Crystal record: HgGeTeO6 (P312)

This crystal was derived from CdGeTeO6 (P312; itself a constructed crystal) by replacing Cd by Hg.

How was it computed?
We optimised the atoms and lattice with plane-wave r2SCAN in VASP, keeping the symmetry. We then ran the hybrid HSE06 (VASP) on the result. For comparison we relaxed it with PBEsol (VASP).

Computing times, on virtual CPUs of a shared Intel Xeon server
Method | k-points | One run
r2SCAN (VASP) | 5×5×5 | 1.8 min on 1 CPU
PBEsol (VASP) | 5×5×5 | 40 s on 1 CPU
r2SCAN-L (VASP) | 5×5×5 | 75 s on 1 CPU
SCAN (VASP) | 5×5×5 | 2 min on 1 CPU
MN15 (VASP) | 3×3×3 | 2.5 min on 6 CPUs
HSE06 (VASP) | 3×3×3 | 92 s on 6 CPUs
RPA@r2SCAN (VASP) | n/a | 55 min on 16 CPUs
One run is the wall time to compute the 9-atom cell from scratch, at fixed geometry with those k-points, plus any analysis of its bands, orbitals and charges, which differs between methods. The RPA's time for a cell covers about twenty starts of its program, on the primitive cell and several k-meshes, which count as one run.

Spin-orbit coupling is left out of the properties listed below, though the crystal holds Hg and Te.

What does the calculation predict?
Band gap (eV): r2SCAN gives 1.27, HSE06 gives 2.33, PBEsol gives 0.58
Formation energy (eV/atom): r2SCAN gives −1.227, PBEsol gives −1.166
Volume per atom (Å³): r2SCAN gives 12.44, PBEsol gives 12.44
Bulk modulus (GPa): r2SCAN gives 133, PBEsol gives 126
Harmonic-mean electron mass (m_e): r2SCAN gives 0.223, PBEsol gives 0.190
Harmonic-mean hole mass (m_e): r2SCAN gives 0.94, PBEsol gives 0.93

In r2SCAN the gap is indirect; the valence edge is mainly O p and Hg d; the conduction edge is mainly Hg s and O s. In GPAW, PBEsol gives a band gap of 0.75 eV (while in VASP it gives 0.58 eV). MN15 typically makes a semiconductor's gap 1.1 eV too wide. The hybrid MN15 in the program VASP disagrees on the band gap, giving 4.31 eV.

What is known of its stability?
At 0 K, PBEsol finds no imaginary vibration at the zone centre. The RPA's numerical error is about 5 meV per atom in a crystal with a clear gap and 15 in one without, or at times three times that, so it doesn't resolve smaller differences. In RPA@r2SCAN (VASP), at the r2SCAN geometry, this crystal's formation energy from the elements is −1.221 eV/atom.

Where are the atoms?
The crystal is trigonal, P312 (No. 149), with a = 5.084 Å, c = 5.000 Å. Its sites are O 6l (0.0039, 0.6263, 0.288); Ge 1d (1/3, 2/3, 1/2); Hg 1a (0, 0, 0); Te 1f (2/3, 1/3, 1/2). Hg has 6 O at 2.39 Å; Ge has 6 O at 1.90 Å; Te has 6 O at 1.93 Å.